Relaxed structures: Fm-3m LiBr(100) on P42/nmc Zn3P2(100)

6 cells of LiBr(100) on 1 of Zn3P2(100), with [011] along [010]; the film is strained by +3.9% and −2.1% in the plane and −0.4% along its normal. The learned potential PET-MAD placed the film on the substrate, for up to three pairs of terminations. DFT then relaxed up to 6 Å on each side of the interface, with the rest of the substrate held and the rest of the film rigid, and the same atoms of each slab alone.

The interface (42 Br, 42 Li, 48 P and 72 Zn atoms), relaxed in r2SCAN+rVV10:
204
Lattice="7.9961 0 0 0 11.3062 0 0 0 56" pbc="T T F"
P 3.99 2.56 7.362
P 0.003 3.18 7.409
P 4 8.448 7.478
P 0 8.482 7.461
Zn 1.988 7.54 7.889
Zn 6.008 7.536 7.889
Zn 1.491 1.637 8.197
Zn 6.547 1.628 8.218
Zn 2.529 4.128 8.159
Zn 5.471 4.112 8.163
Zn 3.995 10.134 9.003
Zn 0.003 10.111 9.068
Zn 4.008 1.658 9.579
Zn 0.01 4.201 9.609
P 5.988 5.747 9.649
P 2.014 5.752 9.655
Zn 0.001 7.161 9.667
Zn 4.002 7.196 9.716
P 2.012 11.27 9.656
P 5.982 11.266 9.658
Zn 1.729 1.329 11.636
Zn 6.274 1.325 11.636
P 3.996 2.827 11.585
P 7.995 2.925 11.578
Zn 2.301 4.459 11.633
Zn 5.705 4.453 11.631
P 0.005 8.497 11.614
P 4.004 8.492 11.661
Zn 2.005 9.634 11.67
Zn 6.003 9.634 11.673
Zn 3.998 6.86 13.348
Zn 0 6.96 13.349
P 2.03 0 13.579
P 5.967 0 13.579
Zn 3.998 1.656 13.583
Zn 0 3.997 13.635
P 1.969 5.653 13.64
P 6.028 5.653 13.64
Zn 3.998 9.999 13.869
Zn 0 10.1 13.871
Zn 1.738 1.206 15.608
Zn 6.259 1.206 15.608
P 0 2.788 15.608
P 3.998 2.774 15.608
Zn 2.259 4.346 15.608
Zn 5.737 4.346 15.608
Zn 1.973 7.309 15.608
Zn 6.023 7.309 15.608
P 3.998 8.427 15.608
P 0 8.518 15.608
Zn 3.998 9.999 17.348
Zn 0 10.1 17.346
P 2.03 0 17.638
P 5.967 0 17.638
Zn 3.998 1.656 17.633
Zn 0 3.997 17.581
P 1.969 5.653 17.577
P 6.028 5.653 17.577
Zn 3.998 6.86 17.869
Zn 0 6.96 17.867
Zn 1.739 1.307 19.606
Zn 6.257 1.307 19.606
P 0 2.879 19.606
P 3.998 2.865 19.606
Zn 2.261 4.447 19.606
Zn 5.736 4.447 19.606
P 3.998 8.441 19.606
P 0 8.532 19.606
Zn 2.025 9.65 19.606
Zn 5.971 9.65 19.606
Zn 3.998 6.86 21.344
Zn 0 6.96 21.346
P 2.03 0 21.575
P 5.967 0 21.575
Zn 3.998 1.656 21.579
Zn 0 3.997 21.631
P 1.969 5.653 21.636
P 6.028 5.653 21.636
Zn 3.998 9.999 21.865
Zn 0 10.1 21.867
Zn 1.738 1.206 23.605
Zn 6.259 1.206 23.605
P 0 2.788 23.605
P 3.998 2.774 23.605
Zn 2.259 4.346 23.605
Zn 5.737 4.346 23.605
Zn 1.973 7.309 23.605
Zn 6.023 7.309 23.605
P 3.998 8.427 23.605
P 0 8.518 23.605
Zn 3.998 10.006 25.308
Zn 0 10.06 25.392
Zn 4 1.664 25.645
Zn 0.001 3.979 25.621
P 1.947 5.674 25.555
P 6.048 5.673 25.555
P 2.046 11.28 25.596
P 5.95 11.279 25.596
Zn 3.998 6.833 25.887
Zn 7.995 7.038 25.852
Zn 6.172 1.347 27.491
Zn 1.826 1.351 27.491
P 7.995 2.785 27.641
P 3.998 2.949 27.623
Zn 2.226 4.524 27.619
Zn 5.772 4.524 27.619
P 0.001 8.638 27.584
Zn 2.039 9.687 27.672
Zn 5.957 9.684 27.676
P 3.998 8.365 27.765
Zn 0 6.877 29.038
Zn 3.998 6.443 29.226
P 2.161 0.128 29.537
P 5.834 0.127 29.537
Zn 3.997 1.722 29.582
Zn 0 4.086 29.551
Zn 3.996 9.96 29.607
P 1.858 5.62 29.661
P 6.138 5.62 29.661
Zn 7.995 11.164 30.105
Br 7.995 2.543 32.042
Br 3.998 2.64 32.025
Li 2.004 4.676 32.062
Li 6 4.673 32.063
Li 2.11 0.703 32.249
Li 5.886 0.702 32.249
Br 3.996 9.942 32.417
Br 7.994 9.963 32.43
Br 0.002 6.356 32.71
Br 3.999 6.37 32.661
Li 1.994 8.063 32.689
Li 6.01 8.063 32.687
Br 2.012 0.711 35.02
Br 5.981 0.71 35.021
Li 0.001 2.615 35.08
Br 5.987 4.394 35.15
Li 3.999 2.607 35.218
Br 2.011 4.394 35.15
Li 0.007 6.266 35.231
Li 4.003 6.28 35.212
Li 3.997 10.099 35.185
Li 7.994 10.137 35.18
Br 1.996 8.264 35.256
Br 5.998 8.264 35.256
Li 1.999 0.696 37.87
Li 5.997 0.696 37.87
Br 0 2.58 37.87
Br 3.998 2.58 37.87
Li 1.999 4.465 37.87
Li 5.997 4.465 37.87
Br 0 6.349 37.87
Br 3.998 6.349 37.87
Li 1.999 8.233 37.87
Li 5.997 8.233 37.87
Br 0 10.118 37.87
Br 3.998 10.118 37.87
Br 1.999 0.696 40.578
Br 5.997 0.696 40.578
Li 0 2.58 40.578
Li 3.998 2.58 40.578
Br 1.999 4.465 40.578
Br 5.997 4.465 40.578
Li 0 6.349 40.578
Li 3.998 6.349 40.578
Br 1.999 8.233 40.578
Br 5.997 8.233 40.578
Li 0 10.118 40.578
Li 3.998 10.118 40.578
Li 1.999 0.696 43.287
Li 5.997 0.696 43.287
Br 0 2.58 43.287
Br 3.998 2.58 43.287
Li 1.999 4.465 43.287
Li 5.997 4.465 43.287
Br 0 6.349 43.287
Br 3.998 6.349 43.287
Li 1.999 8.233 43.287
Li 5.997 8.233 43.287
Br 0 10.118 43.287
Br 3.998 10.118 43.287
Br 1.999 0.694 45.952
Br 5.997 0.694 45.952
Li 0.013 2.589 46.034
Li 4.011 2.589 46.034
Br 1.999 4.462 45.952
Br 5.997 4.462 45.952
Li 0.013 6.358 46.034
Li 4.011 6.358 46.034
Br 1.999 8.231 45.952
Br 5.997 8.231 45.952
Li 0.013 10.127 46.034
Li 4.011 10.127 46.034
Li 2 0.698 48.505
Li 5.998 0.698 48.505
Li 2 4.466 48.505
Li 5.998 4.466 48.505
Li 2 8.235 48.505
Li 5.998 8.235 48.505
Br 0.001 2.577 48.732
Br 3.999 2.577 48.732
Br 0.001 6.346 48.732
Br 3.999 6.346 48.732
Br 0.001 10.114 48.732
Br 3.999 10.114 48.732

The strained slab of Fm-3m LiBr(100) alone (42 Br and 42 Li atoms), relaxed in r2SCAN+rVV10:
84
Lattice="7.9961 0 0 0 11.3062 0 0 0 30.24" pbc="T T F"
Br 0.001 2.61 6.966
Br 3.999 2.61 6.966
Br 0.001 6.379 6.966
Br 3.999 6.379 6.966
Br 0.001 10.148 6.966
Br 3.999 10.148 6.966
Li 1.999 0.728 7.194
Li 5.997 0.728 7.194
Li 1.999 4.497 7.194
Li 5.997 4.497 7.194
Li 1.999 8.265 7.194
Li 5.997 8.265 7.194
Br 1.998 0.728 9.746
Br 5.996 0.728 9.746
Li 3.996 2.616 9.664
Li 7.994 2.616 9.664
Br 1.998 4.497 9.746
Br 5.996 4.497 9.746
Li 3.996 6.385 9.664
Li 7.994 6.385 9.664
Br 1.998 8.266 9.746
Br 5.996 8.266 9.746
Li 3.996 10.153 9.664
Li 7.994 10.153 9.664
Li 1.998 0.73 12.411
Li 5.996 0.73 12.411
Br -0.001 2.614 12.411
Br 3.997 2.614 12.411
Li 1.998 4.499 12.411
Li 5.996 4.499 12.411
Br -0.001 6.383 12.411
Br 3.997 6.383 12.411
Li 1.998 8.268 12.411
Li 5.996 8.268 12.411
Br -0.001 10.152 12.411
Br 3.997 10.152 12.411
Br 1.998 0.73 15.12
Br 5.996 0.73 15.12
Li -0.001 2.614 15.12
Li 3.997 2.614 15.12
Br 1.998 4.499 15.12
Br 5.996 4.499 15.12
Li -0.001 6.383 15.12
Li 3.997 6.383 15.12
Br 1.998 8.268 15.12
Br 5.996 8.268 15.12
Li -0.001 10.152 15.12
Li 3.997 10.152 15.12
Li 1.998 0.73 17.828
Li 5.996 0.73 17.828
Br -0.001 2.614 17.828
Br 3.997 2.614 17.828
Li 1.998 4.499 17.828
Li 5.996 4.499 17.828
Br -0.001 6.383 17.828
Br 3.997 6.383 17.828
Li 1.998 8.268 17.828
Li 5.996 8.268 17.828
Br -0.001 10.152 17.828
Br 3.997 10.152 17.828
Br 1.998 0.728 20.494
Br 5.997 0.728 20.494
Br 1.998 4.496 20.494
Br 5.997 4.496 20.494
Br 1.998 8.265 20.494
Br 5.997 8.265 20.494
Li 0.012 2.623 20.576
Li 4.01 2.623 20.576
Li 0.012 6.392 20.576
Li 4.01 6.392 20.576
Li 0.012 10.161 20.576
Li 4.01 10.161 20.576
Li 2 0.732 23.047
Li 5.998 0.732 23.047
Li 2 4.5 23.047
Li 5.998 4.5 23.047
Li 2 8.269 23.047
Li 5.998 8.269 23.047
Br 0 2.611 23.274
Br 3.998 2.611 23.274
Br 0 6.38 23.274
Br 3.998 6.38 23.274
Br 0 10.148 23.274
Br 3.998 10.148 23.274

The interface (42 Br, 42 Li, 48 P and 72 Zn atoms), relaxed in r2SCAN+rVV10:
204
Lattice="7.9961 0 0 0 11.3062 0 0 0 56" pbc="T T F"
P 1.839 5.68 7.458
P 6.174 5.688 7.464
Zn 0.004 4.202 7.618
P 2.176 11.277 7.559
P 5.828 11.275 7.559
Zn 4.002 1.472 7.844
Zn 4 9.873 7.835
Zn 4.003 6.363 7.857
Zn 0.003 10.644 7.886
Zn 0.013 6.938 8.126
P 0.004 2.759 9.444
Zn 2.233 4.597 9.492
Zn 5.778 4.595 9.492
P 4.011 8.226 9.515
Zn 1.818 1.324 9.599
Zn 6.189 1.324 9.598
P 4.003 2.999 9.552
P 0.014 8.713 9.583
Zn 2.134 9.66 9.708
Zn 5.886 9.661 9.697
Zn 4.002 6.705 11.341
Zn 0.003 7.058 11.364
Zn 4.005 1.707 11.508
Zn 0.009 3.899 11.498
P 2.069 0.017 11.558
P 5.94 0.014 11.556
P 1.908 5.642 11.617
P 6.093 5.642 11.617
Zn 0.008 10.118 11.811
Zn 4.006 10.014 11.882
Zn 1.738 1.206 13.562
Zn 6.259 1.206 13.562
P 0 2.788 13.562
P 3.998 2.774 13.562
Zn 2.259 4.346 13.562
Zn 5.737 4.346 13.562
Zn 1.973 7.309 13.562
Zn 6.023 7.309 13.562
P 3.998 8.427 13.562
P 0 8.518 13.562
Zn 3.998 9.999 15.301
Zn 0 10.1 15.3
Zn 0 3.997 15.535
P 1.969 5.653 15.531
P 6.028 5.653 15.531
P 2.03 0 15.592
P 5.967 0 15.592
Zn 3.998 1.656 15.587
Zn 3.998 6.86 15.823
Zn 0 6.96 15.821
Zn 1.739 1.307 17.56
Zn 6.257 1.307 17.56
P 0 2.879 17.56
P 3.998 2.865 17.56
Zn 2.261 4.447 17.56
Zn 5.736 4.447 17.56
P 3.998 8.441 17.56
P 0 8.532 17.56
Zn 2.025 9.65 17.56
Zn 5.971 9.65 17.56
Zn 3.998 6.86 19.298
Zn 0 6.96 19.299
P 2.03 0 19.529
P 5.967 0 19.529
Zn 3.998 1.656 19.533
Zn 0 3.997 19.585
P 1.969 5.653 19.59
P 6.028 5.653 19.59
Zn 3.998 9.999 19.819
Zn 0 10.1 19.821
Zn 1.738 1.206 21.558
Zn 6.259 1.206 21.558
P 0 2.788 21.558
P 3.998 2.774 21.558
Zn 2.259 4.346 21.558
Zn 5.737 4.346 21.558
Zn 1.973 7.309 21.558
Zn 6.023 7.309 21.558
P 3.998 8.427 21.558
P 0 8.518 21.558
Zn 3.998 9.999 23.297
Zn 0 10.1 23.296
Zn 0 3.997 23.531
P 1.969 5.653 23.527
P 6.028 5.653 23.527
P 2.03 0 23.588
P 5.967 0 23.588
Zn 3.998 1.656 23.583
Zn 3.998 6.86 23.819
Zn 0 6.96 23.817
P 3.997 2.874 25.547
P 7.995 2.883 25.545
P 3.997 8.449 25.535
Zn 2.009 9.622 25.531
Zn 5.985 9.622 25.53
Zn 1.741 1.312 25.552
Zn 6.252 1.313 25.553
Zn 2.264 4.46 25.552
Zn 5.73 4.459 25.552
P 7.995 8.49 25.567
Zn 3.995 7.017 27.4
Zn 7.994 7.023 27.411
P 2.017 0.003 27.527
P 5.973 0.003 27.527
Zn 3.995 1.669 27.505
Zn 7.994 4.06 27.524
P 2 5.656 27.617
P 5.992 5.656 27.616
Zn 3.995 10.069 27.936
Zn 7.993 10.139 27.954
Zn 1.974 7.553 29.192
Zn 6.017 7.552 29.192
Zn 1.761 1.38 29.404
Zn 6.228 1.38 29.404
Zn 2.223 4.146 29.375
Zn 5.765 4.145 29.372
P 3.995 2.639 29.636
P 7.992 2.936 29.595
P 3.995 8.467 29.598
P 7.993 8.545 29.63
Li 3.992 9.832 31.823
Br 1.942 0.518 31.89
Br 6.046 0.519 31.892
Li 7.99 9.84 31.912
Br 2.034 4.695 32.128
Br 5.952 4.694 32.13
Li 3.993 2.354 32.159
Li 7.988 2.859 32.153
Li 3.992 6.547 32.514
Li 7.99 6.554 32.472
Br 2.001 8.256 32.674
Br 5.984 8.256 32.674
Br 3.992 2.563 34.85
Br 7.99 2.588 34.849
Li 2.002 4.505 35.006
Li 5.982 4.506 35.004
Li 1.982 0.646 35.055
Li 6.002 0.646 35.055
Br 3.992 6.298 35.146
Br 7.99 6.296 35.124
Br 3.992 10.204 35.12
Br 7.99 10.199 35.123
Li 1.997 8.325 35.151
Li 5.986 8.326 35.151
Br 1.993 0.712 37.769
Br 5.991 0.712 37.769
Li 3.992 2.596 37.769
Li 7.99 2.596 37.769
Br 1.993 4.481 37.769
Br 5.991 4.481 37.769
Li 3.992 6.365 37.769
Li 7.99 6.365 37.769
Br 1.993 8.249 37.769
Br 5.991 8.249 37.769
Li 3.992 10.134 37.769
Li 7.99 10.134 37.769
Li 1.993 0.712 40.477
Li 5.991 0.712 40.477
Br 3.992 2.596 40.477
Br 7.99 2.596 40.477
Li 1.993 4.481 40.477
Li 5.991 4.481 40.477
Br 3.992 6.365 40.477
Br 7.99 6.365 40.477
Li 1.993 8.249 40.477
Li 5.991 8.249 40.477
Br 3.992 10.134 40.477
Br 7.99 10.134 40.477
Br 1.993 0.712 43.185
Br 5.991 0.712 43.185
Li 3.992 2.596 43.185
Li 7.99 2.596 43.185
Br 1.993 4.481 43.185
Br 5.991 4.481 43.185
Li 3.992 6.365 43.185
Li 7.99 6.365 43.185
Br 1.993 8.249 43.185
Br 5.991 8.249 43.185
Li 3.992 10.134 43.185
Li 7.99 10.134 43.185
Li 2.006 0.721 45.933
Li 6.004 0.721 45.933
Br 3.992 2.594 45.851
Br 7.99 2.594 45.851
Li 2.006 4.489 45.933
Li 6.004 4.489 45.933
Br 3.992 6.363 45.851
Br 7.99 6.363 45.851
Li 2.006 8.258 45.933
Li 6.004 8.258 45.933
Br 3.992 10.131 45.851
Br 7.99 10.131 45.851
Li 3.993 2.598 48.404
Li 7.991 2.598 48.404
Li 3.993 6.367 48.404
Li 7.991 6.367 48.404
Li 3.993 10.136 48.404
Li 7.991 10.136 48.404
Br 1.994 0.708 48.631
Br 5.992 0.708 48.631
Br 1.994 4.477 48.631
Br 5.992 4.477 48.631
Br 1.994 8.246 48.631
Br 5.992 8.246 48.631

The interface (42 Br, 42 Li, 48 P and 72 Zn atoms), relaxed in r2SCAN+rVV10:
204
Lattice="7.9961 0 0 0 11.3062 0 0 0 56" pbc="T T F"
P 1.868 5.682 6.649
P 6.143 5.693 6.652
Zn 0.001 4.267 6.779
Zn 4.002 6.515 6.96
Zn 0.012 6.919 7.327
P 0 2.755 8.53
P 4.002 2.763 8.525
P 4.002 8.327 8.54
Zn 2.422 4.658 8.653
Zn 5.589 4.655 8.65
P 0.006 8.652 8.802
Zn 1.945 1.69 9.013
Zn 6.054 1.685 9.007
Zn 2.117 9.416 9.125
Zn 5.89 9.411 9.12
Zn 4.002 6.843 10.375
Zn 0.002 6.969 10.466
P 5.97 0.012 10.647
Zn 0.009 3.934 10.623
P 2.046 0.014 10.651
Zn 4.006 1.81 10.686
P 1.957 5.619 10.783
P 6.043 5.62 10.781
Zn 0.01 10.103 10.991
Zn 4.009 10.144 11.177
Zn 1.738 1.206 12.724
Zn 6.259 1.206 12.724
P 0 2.788 12.724
P 3.998 2.774 12.724
Zn 2.259 4.346 12.724
Zn 5.737 4.346 12.724
Zn 1.973 7.309 12.724
Zn 6.023 7.309 12.724
P 3.998 8.427 12.724
P 0 8.518 12.724
Zn 3.998 9.999 14.463
Zn 0 10.1 14.461
Zn 3.998 1.656 14.749
Zn 0 3.997 14.697
P 1.969 5.653 14.693
P 6.028 5.653 14.693
P 2.03 0 14.753
P 5.967 0 14.753
Zn 3.998 6.86 14.985
Zn 0 6.96 14.983
Zn 1.739 1.307 16.722
Zn 6.257 1.307 16.722
P 0 2.879 16.722
P 3.998 2.865 16.722
Zn 2.261 4.447 16.722
Zn 5.736 4.447 16.722
P 3.998 8.441 16.722
P 0 8.532 16.722
Zn 2.025 9.65 16.722
Zn 5.971 9.65 16.722
Zn 3.998 6.86 18.459
Zn 0 6.96 18.461
P 2.03 0 18.691
P 5.967 0 18.691
Zn 3.998 1.656 18.695
Zn 0 3.997 18.747
P 1.969 5.653 18.752
P 6.028 5.653 18.752
Zn 3.998 9.999 18.981
Zn 0 10.1 18.983
Zn 1.738 1.206 20.72
Zn 6.259 1.206 20.72
P 0 2.788 20.72
P 3.998 2.774 20.72
Zn 2.259 4.346 20.72
Zn 5.737 4.346 20.72
Zn 1.973 7.309 20.72
Zn 6.023 7.309 20.72
P 3.998 8.427 20.72
P 0 8.518 20.72
Zn 3.998 9.999 22.459
Zn 0 10.1 22.457
P 2.03 0 22.749
P 5.967 0 22.749
Zn 3.998 1.656 22.745
Zn 0 3.997 22.693
P 1.969 5.653 22.689
P 6.028 5.653 22.689
Zn 3.998 6.86 22.981
Zn 0 6.96 22.979
Zn 1.739 1.307 24.718
Zn 6.257 1.307 24.718
P 0 2.879 24.718
P 3.998 2.865 24.718
Zn 2.261 4.447 24.718
Zn 5.736 4.447 24.718
P 3.998 8.441 24.718
P 0 8.532 24.718
Zn 2.025 9.65 24.718
Zn 5.971 9.65 24.718
Zn 7.991 6.854 26.31
Zn 3.993 6.9 26.472
P 2.024 0.028 26.678
P 5.967 0.029 26.678
Zn 7.991 3.899 26.749
Zn 3.994 1.732 26.828
P 1.974 5.655 26.752
P 6.013 5.655 26.753
Zn 3.996 10.032 27.076
Zn 7.993 10.081 27.118
Zn 2.084 4.023 28.414
Zn 5.901 4.022 28.415
Zn 1.909 7.482 28.383
Zn 6.077 7.482 28.383
Zn 1.477 1.084 28.749
P 3.993 8.293 28.693
Zn 6.5 1.087 28.751
P 3.992 2.912 28.927
P 7.99 3.007 28.936
P 7.991 8.534 28.911
Zn 3.987 10.057 30.151
Zn 7.983 10.249 30.563
Zn 3.985 1.436 30.732
P 2.08 11.286 30.651
P 5.891 11.289 30.652
Br 3.97 5.807 33.051
Br 7.968 5.79 33.068
Li 1.871 0.21 33.162
Li 6.068 0.209 33.165
Br 7.971 2.089 33.217
Br 3.975 2.213 33.22
Br 7.975 9.41 33.214
Br 3.978 9.483 33.229
Li 1.878 3.966 33.326
Li 6.06 3.968 33.327
Li 2.045 7.657 33.33
Li 5.903 7.654 33.33
Li 7.969 2.019 35.833
Li 3.971 5.786 35.814
Li 7.969 5.798 35.828
Br 1.977 0.14 35.879
Br 5.968 0.14 35.88
Li 3.971 2.005 35.945
Br 1.979 3.926 35.925
Br 5.963 3.926 35.926
Br 1.97 7.654 35.929
Br 5.975 7.654 35.929
Li 3.972 9.567 35.851
Li 7.971 9.561 35.91
Li 1.974 0.138 38.604
Li 5.972 0.138 38.604
Br 3.973 2.022 38.604
Br 7.971 2.022 38.604
Li 1.974 3.906 38.604
Li 5.972 3.906 38.604
Br 3.973 5.791 38.604
Br 7.971 5.791 38.604
Li 1.974 7.675 38.604
Li 5.972 7.675 38.604
Br 3.973 9.56 38.604
Br 7.971 9.56 38.604
Br 1.974 0.138 41.312
Br 5.972 0.138 41.312
Li 3.973 2.022 41.312
Li 7.971 2.022 41.312
Br 1.974 3.906 41.312
Br 5.972 3.906 41.312
Li 3.973 5.791 41.312
Li 7.971 5.791 41.312
Br 1.974 7.675 41.312
Br 5.972 7.675 41.312
Li 3.973 9.56 41.312
Li 7.971 9.56 41.312
Li 1.974 0.138 44.021
Li 5.972 0.138 44.021
Br 3.973 2.022 44.021
Br 7.971 2.022 44.021
Li 1.974 3.906 44.021
Li 5.972 3.906 44.021
Br 3.973 5.791 44.021
Br 7.971 5.791 44.021
Li 1.974 7.675 44.021
Li 5.972 7.675 44.021
Br 3.973 9.56 44.021
Br 7.971 9.56 44.021
Br 1.974 0.135 46.686
Br 5.972 0.135 46.686
Br 1.974 3.904 46.686
Br 5.972 3.904 46.686
Br 1.974 7.673 46.686
Br 5.972 7.673 46.686
Li 3.985 2.031 46.768
Li 7.983 2.031 46.768
Li 3.985 5.8 46.768
Li 7.983 5.8 46.768
Li 3.985 9.568 46.768
Li 7.983 9.568 46.768
Li 1.975 0.14 49.239
Li 5.973 0.14 49.239
Li 1.975 3.908 49.239
Li 5.973 3.908 49.239
Li 1.975 7.677 49.239
Li 5.973 7.677 49.239
Br 3.973 2.019 49.467
Br 7.971 2.019 49.467
Br 3.973 5.787 49.467
Br 7.971 5.787 49.467
Br 3.973 9.556 49.467
Br 7.971 9.556 49.467
